Relaxed surfaces of Nb6FeRh (Pm-3)

Miller indices refer to the conventional cell with roughly a = 5.1 Å. A slab's termination, or an adsorbate's site, needn't be the most stable one. Unless it was free, the lattice is the bulk crystal's, which may come from another functional.

A (100) slab (4 Fe, 24 Nb and 4 Rh atoms), relaxed in r2SCAN with the first 16 atoms held:
32
Lattice="7.253 0 0 0 7.253 0 0 0 23.7615" pbc="T T F"
Rh 3.626 0 9.954
Nb 0.902 0.902 9.954
Nb 2.724 2.724 9.954
Rh 0 3.626 9.954
Nb 4.529 4.529 9.954
Nb 6.351 6.351 9.954
Nb 5.44 1.813 11.243
Nb 1.813 5.44 11.243
Fe 0 0 12.519
Nb 2.715 0.911 12.519
Nb 0.911 2.715 12.519
Fe 3.626 3.626 12.519
Nb 6.342 4.538 12.519
Nb 4.538 6.342 12.519
Nb 5.44 1.813 13.794
Nb 1.813 5.44 13.794
Nb 2.704 0.923 7.526
Nb 0.923 2.704 7.526
Nb 6.33 4.549 7.526
Nb 4.549 6.33 7.526
Fe 0 0 7.551
Fe 3.626 3.626 7.551
Nb 5.44 1.813 8.488
Nb 1.813 5.44 8.488
Nb 0.882 0.882 15.009
Nb 2.745 2.745 15.009
Nb 4.508 4.508 15.009
Nb 6.371 6.371 15.009
Rh 3.626 0 15.134
Rh 0 3.626 15.134
Nb 5.44 1.813 16.239
Nb 1.813 5.44 16.239

A (100) slab (8 Fe, 48 Nb and 8 Rh atoms, net moment 1 μB), relaxed in r2SCAN with the first 28 atoms held:
64
Lattice="7.253 0 0 0 14.5059 0 0 0 25.0372" pbc="T T F"
Rh 3.626 0 11.23
Nb 6.351 0.902 11.23
Nb 4.529 2.724 11.23
Rh 0 3.626 11.23
Nb 2.724 4.529 11.23
Nb 0.902 6.351 11.23
Rh 3.626 7.253 11.23
Nb 6.351 8.155 11.23
Nb 4.529 9.977 11.23
Rh 0 10.879 11.23
Nb 2.724 11.782 11.23
Nb 0.902 13.604 11.23
Nb 1.813 1.813 12.519
Nb 5.44 5.44 12.519
Nb 1.813 9.066 12.519
Nb 5.44 12.693 12.519
Fe 0 0 13.794
Nb 4.538 0.911 13.794
Nb 6.342 2.715 13.794
Fe 3.626 3.626 13.794
Nb 0.911 4.538 13.794
Nb 2.715 6.342 13.794
Fe 0 7.253 13.794
Nb 4.538 8.164 13.794
Nb 6.342 9.968 13.794
Fe 3.626 10.879 13.794
Nb 0.911 11.791 13.794
Nb 2.715 13.595 13.794
Nb 1.609 1.524 7.483
Nb 5.644 12.982 7.483
Fe 0 0 8.667
Nb 4.533 0.901 8.725
Nb 2.72 13.605 8.725
Nb 6.367 2.692 8.754
Fe 3.562 3.559 8.783
Nb 0.944 4.48 8.75
Nb 2.697 6.326 8.795
Fe 0 7.253 8.847
Nb 4.556 8.179 8.795
Nb 6.309 10.026 8.75
Fe 3.691 10.947 8.783
Nb 0.886 11.814 8.754
Nb 5.437 5.438 9.816
Nb 1.816 9.068 9.816
Nb 1.801 1.79 9.919
Nb 5.452 12.716 9.919
Nb 1.836 1.805 15.071
Nb 5.416 12.701 15.071
Nb 5.423 5.505 15.21
Nb 1.83 9.001 15.21
Nb 0.835 6.254 16.222
Rh 3.626 7.253 16.199
Nb 6.418 8.252 16.222
Nb 6.357 0.872 16.278
Nb 4.554 2.746 16.259
Rh 0.091 3.527 16.28
Nb 2.736 4.497 16.251
Nb 4.517 10.008 16.251
Rh 7.162 10.979 16.28
Nb 2.699 11.76 16.259
Nb 0.896 13.634 16.278
Rh 3.626 0 16.419
Nb 1.888 1.717 17.509
Nb 5.365 12.789 17.509

A (111) slab (8 Fe, 48 Nb and 8 Rh atoms), relaxed in r2SCAN:
64
Lattice="7.253 0 0 0 12.5625 0 0 0 26.624" pbc="T T F"
Rh 3.647 6.301 7.776
Nb 5.349 3.965 8.243
Nb 0.707 5.976 8.247
Nb 4.85 8.928 8.245
Nb 1.078 2.901 8.302
Nb 1.934 10.082 8.287
Nb 4.217 12.037 8.304
Fe 3.613 2.079 9.006
Fe 0.025 8.383 9.051
Nb 6.375 1.633 9.582
Nb 2.649 4.756 9.62
Nb 5.489 6.188 9.639
Nb 6.276 10.999 9.593
Nb 1.784 12.51 9.552
Nb 2.812 7.89 9.651
Rh 7.243 4.194 10.407
Rh 3.638 10.459 10.419
Nb 4.546 0.536 11.062
Nb 1.808 2.061 11.068
Nb 4.519 3.659 11.083
Nb 0.92 6.809 11.103
Nb 5.452 8.372 11.096
Nb 0.897 9.974 11.076
Fe 7.249 0.001 11.788
Fe 3.63 6.279 11.852
Nb 2.708 12.03 12.55
Nb 6.354 2.608 12.556
Nb 1.806 4.187 12.568
Nb 6.342 5.758 12.594
Nb 2.729 8.903 12.594
Nb 5.444 10.483 12.582
Rh 3.617 2.087 13.305
Rh 0.01 8.382 13.319
Nb 0.898 1.565 14.03
Nb 4.538 4.71 14.03
Nb 5.437 12.548 14.042
Nb 1.821 6.281 14.055
Nb 4.526 7.861 14.068
Nb 0.919 11.001 14.074
Fe 7.25 4.19 14.772
Fe 3.631 10.468 14.836
Nb 2.73 0.494 15.548
Nb 5.429 2.097 15.528
Nb 2.707 3.659 15.521
Nb 6.361 6.81 15.541
Nb 1.819 8.408 15.556
Nb 6.334 9.932 15.562
Rh 7.242 0.01 16.205
Rh 3.637 6.275 16.216
Nb 0.816 2.578 16.972
Nb 5.391 4.28 16.985
Nb 0.978 5.713 17.003
Nb 4.505 8.836 17.042
Nb 4.604 12.032 17.03
Nb 1.844 10.521 17.072
Fe 3.602 2.085 17.573
Fe 0.015 8.389 17.618
Nb 1.694 0.386 18.337
Nb 2.55 7.567 18.322
Nb 6.663 10.994 18.319
Nb 6.03 1.541 18.379
Nb 2.92 4.492 18.377
Nb 5.531 6.503 18.38
Rh 7.233 4.167 18.848

A (210) slab (10 Fe, 60 Nb and 10 Rh atoms, net moment 0.1 μB), relaxed in r2SCAN:
80
Lattice="10.2572 0 0 -5.1286 11.4679 0 0 0 26.2479" pbc="T T F"
Fe 5.129 9.242 7.671
Nb 0 4.386 8.176
Nb 5.129 4.437 8.158
Nb -2.637 8.606 8.482
Nb 2.637 8.606 8.482
Nb 2.608 2.952 8.591
Nb 7.65 2.952 8.591
Rh -2.547 5.769 8.638
Rh 2.547 5.769 8.638
Nb 1.298 0.009 8.71
Nb 8.959 0.009 8.71
Nb -1.323 11.445 8.692
Nb 1.323 11.445 8.692
Nb 0 6.747 9.103
Nb 5.129 6.818 9.104
Fe 5.129 2.295 9.632
Fe 0 2.337 9.677
Nb 0 9.125 10.141
Nb 5.129 9.125 10.253
Nb 2.568 1.774 10.82
Nb 7.69 1.774 10.82
Nb 3.858 4.578 10.848
Nb 6.399 4.578 10.848
Nb -2.563 7.527 10.807
Nb 2.563 7.527 10.807
Nb -1.279 4.593 10.857
Nb 1.279 4.593 10.857
Rh -2.555 10.321 10.867
Rh 2.555 10.321 10.867
Nb 0 11.449 11.414
Nb 5.129 11.462 11.451
Fe 0 6.883 11.928
Fe 5.129 6.868 11.956
Nb 0 2.299 12.557
Nb 5.129 2.282 12.553
Nb 2.561 0.567 13.139
Nb 7.697 0.567 13.139
Rh 2.564 3.441 13.124
Rh 7.693 3.441 13.124
Nb -2.568 6.316 13.108
Nb 2.568 6.316 13.108
Nb -3.843 9.175 13.124
Nb -1.258 9.175 13.123
Nb 1.258 9.175 13.123
Nb 3.843 9.175 13.124
Nb 0 4.601 13.693
Nb 5.129 4.583 13.692
Fe 0 0.014 14.291
Fe 5.129 0 14.319
Nb 0 6.902 14.833
Nb 5.129 6.888 14.798
Nb 1.27 2.304 15.4
Nb 3.85 2.289 15.39
Nb 6.407 2.289 15.39
Nb 8.987 2.304 15.4
Nb 2.562 5.109 15.428
Nb 7.696 5.109 15.428
Rh -2.555 8.03 15.38
Rh 2.555 8.03 15.38
Nb -2.563 10.823 15.44
Nb 2.563 10.823 15.44
Nb 5.129 9.225 15.995
Nb 0 9.224 16.103
Fe 5.129 4.544 16.575
Fe 0 4.585 16.615
Nb 0 0.065 17.143
Nb 5.129 0.131 17.143
Nb 3.829 6.873 17.536
Nb 6.428 6.873 17.536
Rh 2.581 1.114 17.611
Rh 7.677 1.114 17.611
Nb -1.324 6.904 17.555
Nb 1.324 6.904 17.555
Nb 2.527 3.93 17.655
Nb 7.731 3.93 17.655
Nb -2.639 9.749 17.767
Nb 2.639 9.749 17.767
Nb 0 2.448 18.09
Nb 5.129 2.488 18.073
Fe 5.129 9.11 18.578

A (211) slab (10 Fe, 60 Nb and 10 Rh atoms), relaxed in r2SCAN:
80
Lattice="7.253 0 0 0 17.766 0 0 0 24.2071" pbc="T T F"
Nb 4.682 3.565 7.633
Nb 2.554 8.048 7.615
Nb 4.682 12.448 7.633
Nb 2.554 16.931 7.615
Nb 1.886 2.377 7.946
Nb 1.886 11.26 7.946
Nb 5.458 6.842 7.952
Nb 5.458 15.725 7.952
Fe 0.055 0.046 8.122
Rh 7.245 4.489 8.112
Fe 0.055 8.929 8.122
Rh 7.245 13.372 8.112
Nb 4.42 0.707 8.457
Nb 2.857 5.127 8.473
Nb 4.42 9.59 8.457
Nb 2.857 14.01 8.473
Nb 6.309 2.189 9.487
Nb 0.927 6.619 9.468
Nb 6.309 11.072 9.487
Nb 0.927 15.502 9.468
Nb 1.821 0.804 10
Fe 3.633 2.969 10.045
Nb 5.408 5.239 10.009
Rh 3.621 7.41 10.047
Nb 1.821 9.687 10
Fe 3.633 11.852 10.045
Nb 5.408 14.122 10.009
Rh 3.621 16.293 10.047
Nb 0.929 3.688 10.54
Nb 6.354 8.129 10.531
Nb 0.929 12.571 10.54
Nb 6.354 17.012 10.531
Nb 4.514 0.74 11.558
Nb 2.721 5.185 11.572
Nb 4.514 9.623 11.558
Nb 2.721 14.068 11.572
Rh 0 1.481 12.104
Nb 5.457 3.696 12.094
Fe 0 5.922 12.104
Nb 1.796 8.148 12.114
Rh 0 10.364 12.104
Nb 5.457 12.579 12.094
Fe 0 14.805 12.104
Nb 1.796 17.031 12.114
Nb 2.739 2.221 12.649
Nb 4.532 6.659 12.636
Nb 2.739 11.104 12.649
Nb 4.532 15.542 12.636
Nb 0.899 3.715 13.676
Nb 6.324 8.156 13.667
Nb 0.899 12.598 13.676
Nb 6.324 17.039 13.667
Nb 5.432 2.157 14.208
Rh 3.632 4.434 14.16
Nb 1.845 6.605 14.198
Fe 3.619 8.875 14.162
Nb 5.432 11.04 14.208
Rh 3.632 13.317 14.16
Nb 1.845 15.488 14.198
Fe 3.619 17.758 14.162
Nb 0.943 0.772 14.72
Nb 6.326 5.225 14.739
Nb 0.943 9.655 14.72
Nb 6.326 14.108 14.739
Nb 2.833 2.254 15.75
Nb 4.396 6.717 15.734
Nb 2.833 11.137 15.75
Nb 4.396 15.6 15.734
Fe 7.198 2.915 16.085
Rh 0.008 7.355 16.095
Fe 7.198 11.798 16.085
Rh 0.008 16.238 16.095
Nb 5.367 0.584 16.262
Nb 1.795 5.002 16.256
Nb 5.367 9.467 16.262
Nb 1.795 13.885 16.256
Nb 4.699 3.796 16.592
Nb 2.571 8.279 16.575
Nb 4.699 12.679 16.592
Nb 2.571 17.162 16.575

A (201) slab (10 Fe, 60 Nb and 10 Rh atoms, net moment 0.1 μB), relaxed in r2SCAN:
80
Lattice="10.2572 0 0 5.1286 11.4679 0 0 0 26.2479" pbc="T T F"
Rh 7.694 3.313 7.698
Nb 7.692 8.11 8.137
Nb 12.822 8.159 8.148
Nb 5.163 3.881 8.535
Nb 10.224 3.88 8.535
Nb 5.167 9.663 8.579
Nb 10.218 9.664 8.58
Nb 6.377 1.112 8.74
Nb 9.01 1.112 8.741
Nb 1.232 1.178 8.714
Nb 3.898 1.179 8.714
Fe 5.127 6.913 8.652
Fe 10.259 6.913 8.652
Nb 7.693 5.823 9.113
Nb 12.822 5.869 9.083
Rh 12.822 10.306 9.623
Rh 7.694 10.354 9.601
Nb 2.564 3.454 10.131
Nb 7.693 3.468 10.282
Nb 5.129 5.102 10.772
Nb 10.257 5.102 10.771
Nb 11.52 8.031 10.85
Fe 5.135 2.277 10.894
Fe 10.251 2.277 10.894
Nb 3.865 8.031 10.85
Nb 6.401 8.044 10.851
Nb 8.985 8.044 10.851
Nb 5.129 10.871 10.858
Nb 10.257 10.872 10.858
Nb 2.564 1.169 11.441
Nb 7.693 1.148 11.465
Rh 2.564 5.717 11.926
Rh 7.693 5.739 11.956
Nb 7.693 10.325 12.548
Nb 12.822 10.297 12.547
Nb 3.84 3.44 13.124
Nb 6.396 3.44 13.124
Nb 8.99 3.44 13.124
Nb 11.546 3.441 13.124
Nb 5.125 6.3 13.085
Nb 10.26 6.3 13.085
Fe 5.129 9.174 13.124
Fe 10.257 9.174 13.124
Nb 5.126 0.581 13.163
Nb 10.261 0.581 13.163
Nb 12.821 8.024 13.7
Nb 7.693 8.052 13.701
Rh 7.693 1.142 14.292
Rh 2.564 1.164 14.322
Nb 2.565 5.712 14.807
Nb 7.693 5.733 14.783
Fe 5.135 4.604 15.354
Fe 10.251 4.604 15.354
Nb 5.128 7.478 15.39
Nb 10.258 7.477 15.39
Nb 6.393 10.318 15.398
Nb 8.994 10.318 15.398
Nb 11.53 10.305 15.397
Nb 14.114 10.305 15.397
Nb 5.129 1.779 15.477
Nb 10.257 1.778 15.476
Nb 7.693 3.413 15.966
Nb 2.565 3.427 16.117
Rh 7.693 8.042 16.625
Rh 12.821 7.994 16.647
Nb 7.693 1.058 17.135
Nb 2.564 1.011 17.165
Nb 3.896 5.703 17.534
Nb 11.488 5.702 17.534
Nb 6.376 5.769 17.507
Nb 9.009 5.769 17.508
Fe 5.131 11.435 17.596
Fe 10.255 11.436 17.596
Nb 5.162 3.001 17.713
Nb 10.223 2.999 17.713
Nb 5.09 8.685 17.669
Nb 10.296 8.685 17.668
Nb 7.693 10.19 18.1
Nb 12.822 10.238 18.111
Rh 7.692 3.568 18.55

A (110) slab (6 Fe, 36 Nb and 6 Rh atoms), relaxed in r2SCAN:
48
Lattice="7.253 0 0 0 10.2572 0 0 0 25.6594" pbc="T T F"
Nb 1.558 1.01 7.922
Nb 1.55 4.129 7.919
Nb 6.474 2.565 8.235
Nb 4.769 0.185 8.401
Nb 4.769 4.942 8.4
Nb 6.112 7.692 8.44
Rh 3.635 2.565 9.086
Fe 7.121 5.192 9.334
Rh 3.782 7.692 9.317
Fe 7.121 10.193 9.332
Nb 0.831 7.692 10.032
Nb 2.779 5.167 10.071
Nb 2.779 10.217 10.072
Nb 0.896 2.564 10.156
Nb 5.425 1.278 11.04
Nb 5.426 3.85 11.041
Nb 5.449 6.4 11.101
Nb 5.45 8.985 11.1
Nb 0.921 -0.001 11.905
Nb 2.753 2.564 11.906
Nb 0.922 5.129 11.905
Nb 2.676 7.693 11.888
Fe 3.626 0.004 12.83
Rh 0 2.564 12.83
Fe 3.626 5.123 12.83
Rh 0 7.692 12.83
Nb 6.331 -0.001 13.754
Nb 4.5 2.564 13.753
Nb 6.331 5.129 13.755
Nb 4.577 7.693 13.771
Nb 1.828 1.278 14.619
Nb 1.827 3.85 14.618
Nb 1.804 6.4 14.559
Nb 1.803 8.985 14.559
Nb 6.357 2.564 15.504
Nb 4.474 5.167 15.589
Nb 6.422 7.692 15.628
Nb 4.474 10.217 15.587
Fe 0.132 5.192 16.325
Rh 3.471 7.692 16.343
Fe 0.132 10.193 16.327
Rh 3.618 2.565 16.573
Nb 1.141 7.692 17.22
Nb 2.484 0.185 17.258
Nb 2.484 4.942 17.259
Nb 0.779 2.565 17.424
Nb 5.695 1.01 17.738
Nb 5.703 4.129 17.741

A (221) slab (12 Fe, 72 Nb and 12 Rh atoms), relaxed in r2SCAN:
96
Lattice="7.253 0 0 0 21.7589 0 0 0 25.0458" pbc="T T F"
Nb 0.609 2.114 7.592
Nb 5.996 7.578 7.619
Fe 0.077 4.86 7.708
Nb 5.535 0.266 8.064
Nb 1.376 10.863 8.148
Nb 2.81 4.662 8.281
Nb 4.951 9.996 8.344
Nb 1.235 20.928 8.32
Nb 6.676 15.406 8.423
Rh 3.626 7.286 8.474
Rh 7.208 18.223 8.531
Nb 5.404 2.882 8.702
Nb 1.741 13.656 8.859
Nb 2.671 1.578 9.096
Nb 0.793 7.068 9.062
Nb 6.272 12.596 9.115
Nb 4.451 18.173 9.058
Fe 7.134 9.608 9.334
Fe 3.658 20.655 9.27
Nb 5.424 5.355 9.545
Nb 1.811 16.204 9.619
Nb 0.953 3.956 9.937
Nb 2.794 9.396 9.936
Rh 3.649 12.073 9.868
Rh 0.039 1.205 10.036
Nb 4.642 14.872 9.95
Nb 6.465 20.302 9.973
Nb 1.875 18.699 10.369
Nb 5.413 7.808 10.509
Nb 4.549 0.946 10.815
Fe 3.608 3.637 10.808
Nb 2.64 6.341 10.806
Nb 6.282 17.222 10.782
Nb 0.854 11.822 10.862
Fe 0.006 14.517 10.901
Nb 5.429 10.256 11.279
Nb 1.847 21.147 11.251
Nb 6.349 3.317 11.639
Nb 2.724 14.198 11.616
Rh 3.647 16.929 11.622
Nb 4.575 19.662 11.638
Rh 7.225 6.047 11.654
Nb 0.901 8.778 11.671
Nb 1.839 1.821 12.091
Nb 5.431 12.722 12.067
Nb 6.384 0.337 12.542
Nb 4.495 5.71 12.503
Fe 3.589 8.471 12.534
Nb 2.738 11.176 12.527
Nb 0.888 16.629 12.518
Fe 0.036 19.334 12.511
Nb 1.787 4.225 12.955
Nb 5.447 15.083 12.979
Rh 3.654 0 13.391
Nb 4.53 2.729 13.407
Nb 6.303 8.144 13.407
Rh 7.232 10.876 13.424
Nb 0.901 13.607 13.429
Nb 2.725 19.027 13.374
Nb 1.779 6.658 13.794
Nb 5.45 17.549 13.766
Fe 3.619 13.288 14.145
Fe 0.018 2.409 14.237
Nb 6.329 5.1 14.23
Nb 2.771 15.983 14.184
Nb 0.986 21.464 14.239
Nb 4.597 10.583 14.264
Nb 5.465 19.997 14.536
Nb 1.75 9.106 14.676
Rh 3.586 4.841 15.01
Nb 2.673 2.09 15.109
Nb 4.414 7.503 15.071
Nb 6.236 12.933 15.095
Nb 0.832 18.409 15.109
Rh 7.23 15.732 15.178
Nb 1.814 11.601 15.426
Nb 5.455 0.691 15.501
Fe 3.745 18.196 15.711
Fe 7.22 7.149 15.775
Nb 0.954 4.468 15.949
Nb 4.606 15.209 15.931
Nb 6.428 9.631 15.988
Nb 2.832 20.737 15.983
Nb 1.885 14.148 16.187
Nb 5.476 3.165 16.345
Rh 3.67 9.583 16.514
Nb 4.202 12.399 16.623
Rh 7.252 20.519 16.571
Nb 2.39 6.879 16.725
Nb 5.929 17.808 16.701
Nb 0.815 1.384 16.764
Nb 2.249 16.942 16.897
Nb 5.345 5.783 16.981
Fe 3.55 1.185 17.337
Nb 4.882 20.227 17.426
Nb 3.018 3.933 17.451
